Relaxed point defects in RbNbO3 (P4mm)

Each is one defect in a periodic cell, named by the atoms that it adds and removes. Nearby atoms may have rearranged, and its site needn't be the most stable one. Unless it was free, the lattice is the bulk crystal's, which may come from another functional.

One O vacancy (Nb10O29Rb10, charge +2), loosely relaxed in r2SCAN:
49
Lattice="3.8369 7.6737 -5.51 3.8369 7.6737 5.51 7.6737 -3.8369 -5.51" pbc="T T T"
Nb 9.643 1.938 -8.558
Nb 9.635 5.635 -8.539
O 7.677 5.682 -8.18
O 11.708 5.436 -8.094
O 13.42 7.796 -8.147
O 9.602 3.795 -7.88
Rb 7.738 0.033 -5.908
Rb 7.615 3.801 -5.907
Rb 7.626 7.632 -5.87
Rb 11.559 7.694 -5.761
Rb 11.536 3.901 -5.712
O 5.721 5.648 -4.954
O 5.791 1.756 -4.856
O 9.562 2.075 -4.854
O 9.524 5.846 -4.819
O 9.487 9.529 -4.837
O 13.54 9.653 -4.835
Nb 5.75 5.493 -3.154
Nb 5.767 9.847 -3.154
Nb 5.788 1.721 -3.063
Nb 9.564 2.113 -3.061
Nb 9.554 5.874 -3.03
Nb 9.546 9.569 -3.05
O 11.512 5.826 -2.671
O 11.513 9.59 -2.746
O 3.9 1.813 -2.561
O 5.767 3.71 -2.639
O 2.088 3.885 -2.552
O 7.481 6.069 -2.584
O 9.429 11.458 -2.552
O 5.913 -0.163 -2.469
O 7.675 1.917 -2.492
O 9.441 3.998 -2.472
O 4.018 6.021 -2.542
O 7.499 9.324 -2.539
O 9.587 7.713 -2.37
Rb 3.884 3.889 -0.37
Rb 7.636 11.455 -0.368
Rb 7.63 3.814 -0.255
Rb 7.654 7.605 -0.202
O 1.958 2.022 0.556
O 5.708 5.735 0.668
O 9.665 5.662 0.692
O 5.807 9.61 0.666
Nb 5.728 5.747 2.457
Nb 5.787 9.597 2.454
O 5.757 7.672 2.918
O 3.777 5.854 2.951
Rb 3.889 7.712 5.148

One Nb vacancy (Nb9O30Rb10, charge -5), loosely relaxed in r2SCAN:
49
Lattice="3.8369 7.6737 -5.51 3.8369 7.6737 5.51 7.6737 -3.8369 -5.51" pbc="T T T"
Nb 9.547 5.804 -8.622
Nb 9.491 1.89 -8.549
O 9.278 3.824 -8.237
O 11.277 5.576 -8.125
O 7.696 5.963 -7.803
Rb 11.585 7.472 -5.987
Rb 7.676 3.836 -5.863
Rb 7.695 -3.774 -5.544
Rb 7.735 -0.025 -5.543
Rb 7.607 7.689 -5.543
O 9.677 2.051 -4.957
O 5.663 5.616 -4.959
O 9.723 9.501 -4.958
O 5.63 2.1 -4.86
O 9.721 5.576 -4.866
O 13.248 9.462 -4.862
Nb 9.643 1.964 -3.112
Nb 5.704 5.708 -3.112
Nb 9.639 9.54 -3.112
Nb 5.73 2.017 -3.036
Nb 9.62 5.654 -3.043
O 5.919 0.088 -2.674
O 7.664 2.229 -2.722
O 7.686 5.437 -2.731
O 3.746 5.918 -2.676
O 9.427 7.582 -2.68
O 9.906 11.52 -2.725
O 9.417 0.229 -2.623
O 5.937 7.436 -2.612
O 7.906 9.769 -2.617
O 3.928 1.765 -2.403
O 2.071 3.926 -2.4
O 11.419 5.906 -2.402
O 9.804 3.814 -2.294
O 5.546 3.858 -2.291
O 11.489 9.379 -2.292
O 1.919 1.916 -0.575
Rb 4.039 7.744 -0.473
Rb 7.605 7.877 -0.472
Rb 7.471 11.437 -0.475
Rb 7.676 3.833 -0.353
Rb 3.815 3.773 -0.032
O 9.455 5.844 0.552
O 5.939 5.879 0.646
O 5.755 9.592 1.039
Nb 5.855 5.78 2.469
O 3.927 5.59 2.829
Nb 5.756 9.591 2.985
O 5.604 7.581 3.104

One interstitial O atom (Nb10O31Rb10, charge -2), loosely relaxed in r2SCAN:
51
Lattice="3.8369 7.6737 -5.51 3.8369 7.6737 5.51 7.6737 -3.8369 -5.51" pbc="T T T"
Nb 9.848 1.965 -8.652
Nb 9.618 5.792 -8.571
O 9.617 3.876 -8.122
O 7.706 5.785 -8.011
O 11.51 5.8 -8.04
O 13.417 7.69 -7.955
Rb 7.752 0.043 -5.868
Rb 7.749 3.799 -5.836
Rb 11.451 7.617 -5.807
Rb 7.709 7.773 -5.818
Rb 11.447 3.925 -5.697
O 5.768 1.889 -4.872
O 6.149 5.758 -4.865
O 13.052 9.583 -4.884
O 9.45 5.808 -4.802
O 9.713 9.597 -4.789
O 9.597 1.907 -4.723
O 3.845 5.921 -4.231
Nb 5.739 1.953 -3.06
Nb 5.502 5.793 -3.129
Nb 9.444 5.801 -2.991
Nb 5.796 9.601 -3.017
Nb 9.736 9.61 -2.977
Nb 9.577 1.935 -2.925
O 1.973 3.872 -2.62
O 5.729 3.869 -2.629
O 11.512 5.81 -2.631
O 5.718 7.703 -2.553
O 7.687 9.615 -2.559
O 5.758 0.033 -2.524
O 3.842 1.935 -2.547
O 7.643 1.956 -2.478
O 9.593 3.875 -2.485
O 11.557 9.624 -2.462
O 9.591 11.544 -2.485
O 7.638 5.804 -2.448
O 9.602 7.706 -2.432
O 3.832 5.752 -1.909
Rb 11.518 4.025 -0.431
Rb 7.695 11.493 -0.358
Rb 7.614 3.922 -0.319
Rb 7.622 7.687 -0.338
Rb 3.902 3.788 -0.175
O 9.597 5.851 0.638
O 5.768 9.594 0.62
O 1.933 1.98 0.683
O 5.746 5.81 0.765
Nb 5.727 9.649 2.43
Nb 5.772 5.798 2.562
O 5.778 7.727 3.018
O 3.84 5.796 3.057

One interstitial Rb atom (Nb10O30Rb11, charge +1), loosely relaxed in r2SCAN:
51
Lattice="3.8369 7.6737 -5.51 3.8369 7.6737 5.51 7.6737 -3.8369 -5.51" pbc="T T T"
Rb 11.16 3.89 -10.303
Nb 9.398 5.869 -8.386
Nb 9.514 1.855 -8.348
O 9.551 -0.061 -8.077
O 11.486 5.842 -8.051
O 9.478 3.945 -8.015
Rb 11.49 3.864 -5.866
Rb 11.477 7.779 -5.877
Rb 7.58 3.934 -5.751
Rb 7.677 -0.11 -5.745
Rb 7.997 7.638 -5.013
O 9.541 1.966 -4.931
O 5.715 1.905 -4.837
O 9.749 9.625 -4.751
O 9.68 5.575 -4.748
O 5.73 5.823 -4.577
O 13.305 9.514 -4.636
Nb 9.605 1.944 -3.13
Nb 5.713 1.901 -3.037
Nb 9.743 5.646 -2.952
Nb 9.675 9.651 -2.953
Nb 5.735 9.629 -2.853
Nb 5.775 5.722 -2.774
O 3.705 1.794 -2.657
O 7.679 1.923 -2.701
O 9.698 11.575 -2.746
O 11.707 5.571 -2.648
O 9.704 7.562 -2.607
O 3.631 -1.716 -2.544
O 7.73 5.646 -2.525
O 7.769 9.578 -2.512
O 5.884 11.601 -2.522
O 5.643 3.751 -2.439
O 3.767 5.801 -2.412
O 5.779 7.688 -2.386
O 5.684 0.076 -2.26
O 9.739 3.738 -2.313
O 11.492 9.581 -2.175
Rb 1.763 -0.082 -1.192
Rb 7.85 11.763 -0.462
Rb 7.791 3.692 -0.373
Rb 7.747 7.711 -0.41
Rb 3.703 3.635 -0.342
O 5.785 5.445 0.097
O 5.872 9.994 0.245
O 9.427 5.925 0.835
O 1.911 1.822 0.855
O 5.815 7.684 1.706
Nb 5.77 5.71 1.894
Nb 5.815 9.667 2.024
O 3.991 5.826 2.574

One interstitial Nb atom (Nb11O30Rb10, charge +5), loosely relaxed in r2SCAN:
51
Lattice="3.8369 7.6737 -5.51 3.8369 7.6737 5.51 7.6737 -3.8369 -5.51" pbc="T T T"
Nb 9.502 1.777 -8.65
Nb 9.446 5.854 -8.648
O 7.665 5.628 -8.139
O 13.311 7.677 -8.113
O 11.51 5.604 -7.968
O 9.763 3.829 -7.929
Rb 7.702 0.013 -5.887
Rb 7.644 3.834 -5.852
Rb 7.703 7.652 -5.887
Rb 11.516 7.71 -5.844
O 5.768 1.907 -4.907
O 9.529 1.969 -4.853
O 5.772 5.759 -4.917
O 9.67 5.794 -4.879
O 9.597 9.593 -4.902
O 13.441 9.593 -4.909
Rb 11.486 3.808 -4.567
Nb 5.755 1.911 -3.129
Nb 9.476 1.977 -3.053
Nb 5.903 5.647 -3.148
Nb 9.661 5.859 -3.077
Nb 9.604 9.59 -3.123
Nb 5.877 9.742 -3.143
O 2.055 3.824 -2.661
O 5.665 3.863 -2.656
O 5.85 -0.037 -2.64
O 9.572 3.905 -2.614
O 11.584 5.774 -2.626
O 7.684 5.878 -2.633
O 7.656 9.503 -2.637
O 11.554 9.682 -2.641
O 3.89 1.851 -2.546
O 7.612 1.974 -2.5
O 5.615 7.691 -2.454
O 9.659 7.726 -2.524
O 9.539 11.45 -2.515
O 3.862 5.923 -2.434
Nb 3.861 7.692 -1.731
Rb 3.838 3.798 -0.361
Rb 7.645 3.864 -0.369
Rb 7.652 11.476 -0.36
Rb 7.716 7.664 -0.347
O 1.932 1.944 0.597
O 5.675 5.707 0.636
O 9.578 5.745 0.602
O 5.774 9.488 0.608
Nb 5.685 5.641 2.439
Nb 5.856 9.512 2.413
O 3.768 5.73 2.9
O 5.777 7.601 2.884
Rb 3.846 7.68 5.088

One interstitial Nb atom (Nb11O30Rb10, charge +4, atomic moments summing to 0.9 μB), relaxed in r2SCAN:
51
Lattice="3.8369 7.6737 -5.51 3.8369 7.6737 5.51 7.6737 -3.8369 -5.51" pbc="T T T"
O 11.492 5.679 -8.162
O 9.677 3.81 -8.143
O 7.675 5.652 -8.067
O 13.335 7.672 -8.052
Rb 7.69 0.053 -5.862
Rb 7.74 3.782 -5.875
Rb 11.467 7.611 -5.868
Rb 7.735 7.664 -5.857
O 5.876 5.686 -5.002
O 13.371 9.484 -4.997
O 5.762 1.903 -4.889
O 9.592 9.593 -4.886
O 9.533 1.935 -4.761
O 9.623 5.805 -4.777
Nb 5.578 -1.803 -3.206
Nb 5.937 5.632 -3.221
Nb 13.318 9.416 -3.216
Nb 5.884 9.775 -3.209
Nb 5.758 1.909 -3.106
Nb 9.598 9.59 -3.103
Nb 9.494 1.976 -2.968
Nb 9.656 5.848 -2.984
O 5.719 3.86 -2.66
O 5.686 7.701 -2.661
O 11.547 9.63 -2.651
O 5.801 -0.034 -2.636
O 2.028 3.833 -2.582
O 3.872 5.834 -2.644
O 7.676 5.853 -2.566
O 7.652 9.55 -2.639
O 3.905 1.89 -2.479
O 7.608 1.937 -2.458
O 9.564 3.894 -2.52
O 11.573 5.784 -2.53
O 9.619 7.736 -2.47
O 9.576 11.439 -2.46
Nb 3.851 7.678 -2.081
Rb 3.89 3.898 -0.38
Rb 7.614 7.712 -0.37
Rb 7.612 3.849 -0.346
Rb 7.665 11.442 -0.338
O 1.996 2.048 0.519
O 9.474 5.819 0.523
O 5.723 5.694 0.742
O 5.804 9.546 0.724
Rb 3.829 7.659 0.909
Nb 5.692 5.653 2.536
Nb 5.852 9.523 2.518
O 3.781 5.722 2.996
O 5.788 7.613 2.985
Rb 3.843 7.68 5.153

O in place of one Rb atom (Nb10O31Rb9, charge -1), loosely relaxed in r2SCAN:
50
Lattice="3.8369 7.6737 -5.51 3.8369 7.6737 5.51 7.6737 -3.8369 -5.51" pbc="T T T"
Nb 9.619 1.923 -8.415
Nb 9.6 5.745 -8.414
O 9.6 3.828 -7.86
O 11.53 5.737 -7.858
O 7.684 5.787 -7.943
Rb 7.629 -0.248 -5.852
Rb 7.457 7.763 -5.88
Rb 11.532 7.776 -5.781
Rb 7.688 3.84 -5.748
O 9.49 1.558 -4.912
O 9.444 6.126 -4.907
O 5.782 1.928 -4.841
O 9.592 9.604 -4.758
O 5.797 5.76 -4.706
O 13.461 9.597 -4.691
O 9.609 3.854 -3.604
Nb 9.587 1.786 -3.112
Nb 9.563 5.887 -3.118
Nb 5.771 1.917 -3.036
Nb 9.601 9.64 -2.957
Nb 5.778 5.74 -2.918
Nb 5.75 9.549 -2.894
O 11.503 5.8 -2.809
O 3.843 1.898 -2.587
O 7.709 1.952 -2.555
O 5.804 0.023 -2.464
O 1.949 3.806 -2.462
O 9.666 11.539 -2.472
O 5.773 3.803 -2.446
O 3.872 5.737 -2.377
O 7.732 5.67 -2.435
O 5.836 7.642 -2.361
O 9.568 7.709 -2.437
O 7.696 9.637 -2.419
O 11.523 9.556 -2.433
O 5.757 11.493 -2.398
O 9.802 3.737 -2.113
Rb 3.869 3.749 -0.279
Rb 7.733 11.709 -0.317
Rb 7.797 3.775 -0.243
Rb 3.856 7.655 -0.187
Rb 7.746 7.671 -0.239
O 5.902 5.675 0.588
O 5.85 9.715 0.556
O 1.902 1.91 0.828
O 9.58 5.724 0.821
Nb 5.797 5.762 2.391
Nb 5.768 9.633 2.359
O 3.877 5.661 2.668
O 5.749 7.688 2.742

O in place of one Nb atom (Nb9O31Rb10, charge -1), loosely relaxed in r2SCAN:
50
Lattice="3.8369 7.6737 -5.51 3.8369 7.6737 5.51 7.6737 -3.8369 -5.51" pbc="T T T"
Nb 9.474 5.794 -8.628
Nb 9.601 1.877 -8.412
O 11.765 5.837 -8.373
O 9.779 3.949 -8.103
O 7.71 5.828 -8.023
O 9.56 -0.06 -7.926
Rb 11.649 7.612 -5.866
Rb 7.529 0.069 -5.79
Rb 7.59 3.907 -5.794
Rb 7.619 7.65 -5.569
O 9.506 1.939 -5.013
O 9.717 9.535 -4.991
O 5.575 5.705 -4.859
O 9.703 5.683 -4.895
O 5.575 1.997 -4.733
O 13.406 9.511 -4.708
O 5.311 9.548 -3.378
Nb 9.532 1.972 -3.172
Nb 9.673 9.583 -3.158
Nb 9.629 5.722 -3.08
Nb 5.69 5.717 -3.033
Nb 5.692 1.95 -2.929
O 7.697 5.679 -2.763
O 9.755 7.627 -2.651
O 7.93 9.629 -2.694
O 9.742 11.593 -2.73
O 7.609 2.068 -2.627
O 5.951 -0.056 -2.494
O 9.522 0.269 -2.516
O 9.617 3.853 -2.452
O 11.55 5.656 -2.451
O 5.668 7.452 -2.464
O 3.826 1.809 -2.262
O 5.655 3.801 -2.324
O 3.776 5.648 -2.343
O 11.587 9.687 -2.33
Rb 7.637 7.807 -0.594
Rb 7.595 11.459 -0.557
Rb 7.688 3.827 -0.355
Rb 11.382 3.723 -0.31
Rb 3.916 7.688 -0.349
Rb 3.779 3.76 -0.073
O 9.421 5.827 0.59
O 5.873 5.873 0.567
O 1.523 1.872 0.83
O 5.832 9.545 0.787
Nb 5.741 5.798 2.367
Nb 5.776 9.541 2.587
O 3.858 5.831 2.685
O 5.798 7.627 3.145

O in place of one Nb atom (Nb9O31Rb10, charge -3), loosely relaxed in r2SCAN:
50
Lattice="3.8369 7.6737 -5.51 3.8369 7.6737 5.51 7.6737 -3.8369 -5.51" pbc="T T T"
O 11.566 5.786 -8.977
Nb 9.596 5.801 -8.705
Nb 9.541 1.907 -8.425
O 9.665 3.911 -8.092
O 7.779 5.839 -7.982
O 9.507 -0.029 -7.9
O 13.383 7.989 -7.884
Rb 11.596 7.562 -5.903
Rb 7.63 3.918 -5.775
Rb 7.53 0.073 -5.709
Rb 7.619 7.647 -5.588
O 9.544 1.945 -4.954
O 9.741 5.642 -4.855
O 9.673 9.507 -4.938
O 5.611 5.734 -4.825
O 5.562 2.054 -4.734
O 13.316 9.516 -4.727
O 5.319 9.305 -3.901
Nb 9.585 1.965 -3.104
Nb 9.656 9.576 -3.095
Nb 5.695 5.693 -2.977
Nb 9.633 5.683 -3.038
Nb 5.694 1.967 -2.927
O 7.715 5.592 -2.763
O 7.604 2.112 -2.689
O 9.784 11.583 -2.717
O 9.698 7.592 -2.624
O 5.884 0 -2.522
O 7.95 9.655 -2.531
O 3.722 5.647 -2.437
O 11.524 5.652 -2.389
O 3.821 1.88 -2.255
O 9.655 3.82 -2.339
O 5.744 7.349 -2.277
O 11.527 9.631 -2.267
O 5.644 3.817 -2.244
Rb 7.639 7.856 -0.493
Rb 7.611 11.521 -0.475
Rb 3.907 7.664 -0.352
Rb 7.655 3.781 -0.327
Rb 11.446 3.785 -0.202
Rb 3.807 3.818 -0.038
O 1.72 2.007 0.272
O 9.255 5.838 0.541
O 5.932 5.887 0.603
O 5.79 9.579 0.864
Nb 5.844 5.808 2.409
O 3.931 5.817 2.702
Nb 5.753 9.573 2.677
O 5.821 7.642 3.158

O in place of one Nb atom (Nb9O31Rb10, charge -5), loosely relaxed in r2SCAN:
50
Lattice="3.8369 7.6737 -5.51 3.8369 7.6737 5.51 7.6737 -3.8369 -5.51" pbc="T T T"
Nb 9.502 1.929 -8.575
Nb 9.583 5.799 -8.52
O 9.498 0.042 -8.173
O 9.381 3.824 -8.165
O 11.23 5.695 -7.792
O 7.708 5.844 -7.814
O 13.367 7.957 -7.812
Rb 7.669 3.842 -5.812
Rb 11.557 7.543 -5.811
Rb 7.639 7.722 -5.693
Rb 7.708 -0.011 -5.611
O 5.729 2.071 -4.865
O 9.561 5.631 -4.883
O 5.706 5.745 -4.854
O 13.299 9.603 -4.892
O 9.636 1.942 -4.841
O 9.632 9.523 -4.849
Nb 9.58 5.662 -3.057
Nb 9.635 1.949 -2.987
Nb 5.758 2.019 -3.039
Nb 5.706 5.739 -3
Nb 9.635 9.537 -2.996
O 11.469 5.637 -2.7
O 5.773 0.121 -2.623
O 7.654 2.138 -2.625
O 7.679 5.56 -2.629
O 3.701 5.746 -2.578
O 9.626 7.537 -2.559
O 9.807 11.521 -2.646
O 3.906 1.978 -2.5
O 9.673 3.825 -2.264
O 5.655 3.869 -2.278
O 5.786 7.394 -2.293
O 11.504 9.499 -2.26
O 7.974 9.627 -2.306
O 1.846 1.969 -0.754
Rb 7.684 7.741 -0.352
Rb 7.665 3.846 -0.287
Rb 3.935 7.698 -0.307
Rb 7.579 11.495 -0.346
Rb 3.798 3.798 -0.136
O 5.881 5.779 0.638
O 9.611 5.792 0.645
O 1.969 1.892 0.698
O 5.852 9.535 0.869
Nb 5.85 5.751 2.463
Nb 5.771 9.583 2.728
O 3.957 5.752 2.918
O 5.835 7.604 2.979
Rb 3.883 7.711 5.357

O in place of one Nb atom (Nb9O31Rb10, charge -2, atomic moments summing to 0.9 μB), loosely relaxed in r2SCAN:
50
Lattice="3.8369 7.6737 -5.51 3.8369 7.6737 5.51 7.6737 -3.8369 -5.51" pbc="T T T"
O 11.664 6.185 -8.654
Nb 9.485 5.79 -8.633
Nb 9.59 1.87 -8.416
O 9.837 3.951 -8.139
O 7.722 5.746 -7.975
O 13.517 7.995 -7.953
O 9.483 -0.054 -7.933
Rb 11.665 7.577 -5.945
Rb 7.505 0.081 -5.774
Rb 7.585 3.903 -5.762
Rb 7.628 7.639 -5.571
O 9.499 1.919 -5.008
O 9.724 9.514 -4.989
O 9.733 5.652 -4.884
O 5.573 5.715 -4.824
O 5.55 1.992 -4.704
O 13.392 9.495 -4.715
O 5.203 9.49 -3.545
Nb 9.539 1.972 -3.157
Nb 9.674 9.575 -3.151
Nb 9.639 5.707 -3.068
Nb 5.689 5.694 -2.984
Nb 5.678 1.938 -2.897
O 7.718 5.675 -2.769
O 7.601 2.009 -2.653
O 7.933 9.587 -2.677
O 9.69 11.585 -2.738
O 9.785 7.616 -2.649
O 5.822 -0.043 -2.439
O 9.602 3.841 -2.41
O 3.751 5.593 -2.352
O 11.545 5.609 -2.41
O 5.683 7.391 -2.368
O 5.696 3.79 -2.273
O 11.577 9.729 -2.318
O 3.799 1.898 -2.235
Rb 7.641 7.813 -0.583
Rb 7.639 11.458 -0.514
Rb 11.395 3.733 -0.273
Rb 7.692 3.797 -0.346
Rb 3.913 7.638 -0.335
Rb 3.783 3.773 -0.04
O 9.351 5.821 0.583
O 5.938 5.871 0.564
O 1.581 1.921 0.663
O 5.816 9.54 0.803
Nb 5.773 5.801 2.366
O 3.896 5.931 2.599
Nb 5.761 9.54 2.608
O 5.869 7.631 3.15

Rb in place of one O atom (Nb10O29Rb11, charge +3), loosely relaxed in r2SCAN:
50
Lattice="3.8369 7.6737 -5.51 3.8369 7.6737 5.51 7.6737 -3.8369 -5.51" pbc="T T T"
Nb 9.568 1.965 -8.684
Nb 9.732 5.725 -8.53
O 9.587 3.809 -8.009
O 11.563 5.73 -7.669
Rb 7.543 0.106 -6.165
Rb 7.804 7.571 -6.167
Rb 7.673 3.836 -5.867
Rb 11.245 3.58 -5.642
Rb 11.255 7.941 -5.641
O 5.832 1.901 -4.966
O 9.514 5.773 -4.968
O 13.448 9.671 -4.967
O 6.233 -2.009 -4.787
O 9.502 1.44 -4.787
O 5.846 6.236 -4.788
O 9.115 9.684 -4.787
Nb 5.801 1.943 -3.173
Nb 9.546 5.732 -3.175
Nb 9.561 1.779 -3.02
Nb 5.787 5.896 -3.022
Nb 9.453 9.624 -3.02
O 9.589 3.774 -2.848
O 5.76 3.901 -2.847
O 11.448 9.596 -2.846
O 5.807 -0.007 -2.687
O 3.806 1.913 -2.731
O 1.923 3.806 -2.73
O 3.845 5.806 -2.689
O 11.541 5.76 -2.731
O 9.541 7.681 -2.689
O 7.645 1.924 -2.5
O 7.702 5.749 -2.5
O 9.598 11.539 -2.499
O 5.78 7.725 -2.159
O 7.621 9.616 -2.161
O 5.731 11.458 -2.16
Nb 5.756 9.592 -1.612
Rb 11.405 3.707 -0.657
Rb 3.943 3.968 -0.657
Rb 7.674 3.836 -0.358
Rb 7.931 7.407 -0.133
Rb 7.941 11.767 -0.132
O 5.756 9.593 0.327
O 5.738 5.678 0.543
Rb 1.918 1.918 0.841
Nb 5.779 5.709 2.336
Nb 5.755 9.593 2.268
O 7.737 5.751 2.664
O 3.829 5.703 2.822
O 5.75 7.704 2.78

Nb in place of one O atom (Nb11O29Rb10, charge +1), loosely relaxed in r2SCAN:
50
Lattice="3.8369 7.6737 -5.51 3.8369 7.6737 5.51 7.6737 -3.8369 -5.51" pbc="T T T"
Nb 9.633 1.87 -8.526
Nb 9.609 5.795 -8.512
O 7.666 5.689 -8.182
O 9.751 3.838 -8.009
O 13.392 7.719 -8.049
O 11.493 5.689 -7.732
Rb 7.729 -0.138 -5.88
Rb 7.642 3.904 -5.873
Rb 7.505 7.704 -5.914
Rb 11.511 7.752 -5.799
Rb 11.413 3.837 -5.445
O 9.41 1.827 -4.965
O 9.42 5.923 -4.971
O 5.845 1.981 -4.857
O 9.553 9.563 -4.837
O 13.569 9.613 -4.822
O 5.416 6.227 -4.463
O 5.433 9.123 -4.453
Nb 4.196 7.682 -3.283
Nb 9.524 1.912 -3.17
Nb 9.601 5.83 -3.182
Nb 5.782 1.933 -3.054
Nb 9.649 9.582 -3.039
O 11.554 5.729 -2.916
O 9.533 3.887 -2.794
Nb 5.845 5.739 -2.675
Nb 5.861 9.597 -2.66
O 3.82 1.857 -2.639
O 1.947 3.782 -2.618
O 11.561 9.672 -2.572
O 9.535 11.511 -2.588
O 5.785 0.017 -2.543
O 7.673 1.965 -2.49
O 9.745 7.675 -2.52
O 5.667 3.797 -2.439
O 7.732 5.938 -2.431
O 7.748 9.42 -2.402
O 3.813 5.816 -2.221
Rb 11.485 3.851 -0.854
Rb 3.718 3.691 -0.269
Rb 7.802 3.772 -0.303
Rb 7.829 11.678 -0.319
Rb 7.858 7.643 -0.147
O 5.813 5.602 0.414
O 5.921 9.705 0.379
O 9.756 5.703 0.706
Nb 5.765 5.694 2.22
Nb 5.834 9.601 2.188
O 5.776 7.641 2.585
O 3.825 5.769 2.656

Nb in place of one O atom (Nb11O29Rb10, charge +3, atomic moments summing to 1.7 μB), loosely relaxed in r2SCAN:
50
Lattice="3.8369 7.6737 -5.51 3.8369 7.6737 5.51 7.6737 -3.8369 -5.51" pbc="T T T"
Nb 9.645 1.955 -8.696
Nb 9.612 5.605 -8.5
O 11.817 5.267 -8.338
O 7.689 5.604 -8.124
O 13.407 7.821 -7.961
O 9.7 3.733 -7.856
Rb 7.649 0.201 -5.998
Rb 7.705 3.634 -5.998
Rb 7.64 7.591 -5.826
Rb 11.624 7.609 -5.685
Rb 11.413 3.895 -5.45
O 5.752 5.412 -5.353
O 9.471 9.521 -4.967
O 13.556 9.666 -4.97
O 9.553 5.839 -4.78
O 5.848 1.828 -4.663
O 9.508 2.007 -4.661
Nb 5.794 5.254 -3.529
Nb 5.724 10.094 -3.518
Nb 9.548 9.555 -3.182
Nb 9.579 5.907 -2.993
O 11.514 9.592 -2.954
Nb 5.827 1.727 -2.874
Nb 9.527 2.11 -2.872
O 4.181 6.184 -2.876
O 7.334 9.16 -2.871
O 7.375 6.242 -2.831
O 2.193 3.97 -2.609
O 11.502 5.907 -2.619
Nb 5.758 7.669 -2.586
O 9.325 11.377 -2.606
O 5.785 3.69 -2.457
O 6.001 -0.238 -2.414
O 3.924 1.781 -2.429
O 9.354 4.076 -2.414
O 9.491 7.777 -2.345
O 7.677 1.917 -2.238
Rb 3.964 4.084 -0.407
Rb 7.558 11.262 -0.405
Rb 7.563 3.903 -0.177
Rb 7.779 7.612 0.064
O 1.929 2.269 0.169
O 9.637 5.671 0.733
O 5.682 5.853 0.855
O 5.834 9.492 0.85
Nb 5.69 5.752 2.634
Nb 5.827 9.596 2.629
O 3.756 5.893 3.085
O 5.759 7.675 3.083
Rb 3.88 7.761 5.194

Nb in place of one O atom (Nb11O29Rb10, charge -1), loosely relaxed in r2SCAN:
50
Lattice="3.8369 7.6737 -5.51 3.8369 7.6737 5.51 7.6737 -3.8369 -5.51" pbc="T T T"
Nb 9.547 1.893 -8.555
Nb 9.616 5.759 -8.623
O 9.566 3.816 -8.13
O 7.707 5.758 -8.012
O 11.436 5.75 -8.015
O 13.424 7.748 -8.015
O 9.568 0.004 -7.915
Rb 7.672 3.834 -5.865
Rb 11.515 7.639 -5.901
Rb 7.513 0.127 -5.82
Rb 7.842 7.539 -5.818
O 9.582 1.918 -4.932
O 5.669 1.997 -4.853
O 9.677 5.673 -4.855
O 5.764 5.761 -4.936
O 13.348 9.508 -4.856
O 9.587 9.603 -4.933
Nb 9.594 1.895 -3.109
Nb 5.752 5.78 -3.114
Nb 5.752 9.594 -3.084
Nb 9.567 9.59 -3.11
Nb 5.727 1.963 -3.042
Nb 9.619 5.711 -3.045
O 5.731 0.022 -2.631
O 7.651 1.946 -2.618
O 3.815 5.731 -2.633
O 7.695 5.729 -2.619
O 9.618 7.652 -2.634
O 9.619 11.533 -2.619
O 9.596 3.805 -2.502
O 5.752 3.87 -2.505
O 5.76 7.6 -2.507
O 7.746 9.596 -2.508
O 11.478 9.589 -2.504
O 3.839 1.943 -2.402
O 11.508 5.731 -2.406
Rb 7.672 3.836 -0.356
Rb 3.872 7.679 -0.393
Rb 7.67 7.71 -0.394
Rb 7.639 11.506 -0.393
Rb 11.38 3.675 -0.308
Rb 3.967 4.002 -0.309
Nb 1.931 1.91 0.059
O 9.593 5.747 0.575
O 5.835 5.843 0.656
O 5.756 9.592 0.748
Nb 5.799 5.783 2.467
Nb 5.755 9.593 2.558
O 3.858 5.781 2.878
O 5.781 7.671 3.108

Nb in place of one Rb atom (Nb11O30Rb9, charge +4), loosely relaxed in r2SCAN:
50
Lattice="3.8369 7.6737 -5.51 3.8369 7.6737 5.51 7.6737 -3.8369 -5.51" pbc="T T T"
Nb 9.661 2.101 -8.789
Nb 9.774 5.686 -8.793
O 9.587 3.876 -8.024
O 11.55 5.765 -8.029
Rb 7.801 0.183 -5.839
Rb 7.717 3.908 -5.812
Rb 7.858 7.545 -5.84
Rb 11.585 7.629 -5.814
O 5.235 6.201 -5.063
O 13.861 10.101 -5.058
O 5.755 1.915 -4.984
O 9.598 9.59 -4.984
O 9.67 2.159 -4.627
O 9.829 5.681 -4.628
Nb 5.57 5.827 -3.285
Nb 5.682 9.407 -3.289
Nb 5.757 1.918 -3.197
Nb 9.592 9.591 -3.197
O 5.836 -0.061 -2.994
O 5.675 3.9 -3.008
O 7.61 9.512 -3.013
O 11.571 9.674 -2.991
Nb 9.54 1.855 -2.885
Nb 9.526 5.81 -2.885
O 7.625 5.713 -2.845
O 13.387 7.723 -2.842
O 3.863 1.822 -2.504
O 7.651 2.019 -2.507
O 3.801 5.749 -2.514
O 5.764 7.638 -2.518
O 9.689 7.699 -2.503
O 9.492 11.485 -2.507
O 9.781 3.89 -2.001
O 11.564 5.571 -2.006
Rb 3.84 7.676 -0.373
Rb 3.767 3.881 -0.301
Rb 7.494 3.962 -0.328
Rb 7.628 7.603 -0.303
Rb 7.548 11.33 -0.329
O 1.466 1.395 0.443
O 10.102 5.318 0.448
O 5.519 5.83 0.881
O 5.684 9.359 0.88
Nb 5.819 5.7 2.624
Nb 5.812 9.659 2.624
O 1.962 3.789 2.657
O 7.721 5.797 2.663
O 3.789 5.942 3.507
O 5.573 7.625 3.502
Nb 3.844 7.677 4.535

One interstitial He atom (HeNb4O12Rb4), relaxed in r2SCAN with the lattice free:
21
Lattice="7.6336 0 0.0001 0 7.6336 0.0001 -3.8168 -3.8168 5.7719" pbc="T T T"
O 1.928 1.928 0.779
O 5.625 1.928 0.779
O 1.928 5.624 0.779
O 5.625 5.624 0.779
He 3.776 3.776 1.678
Nb 1.886 1.885 2.559
Nb 5.667 1.885 2.559
Nb 1.886 5.667 2.559
Nb 5.667 5.667 2.559
O -0.04 -1.952 3.012
O -1.952 -0.041 3.012
O 1.871 -0.041 3.012
O -0.04 1.871 3.012
O 3.776 -1.938 3.158
O 3.776 1.856 3.158
O -1.937 3.776 3.158
O 1.857 3.776 3.158
Rb -0.04 -0.041 5.084
Rb 3.776 -0.041 5.376
Rb -0.04 3.776 5.376
Rb 3.776 3.776 5.423
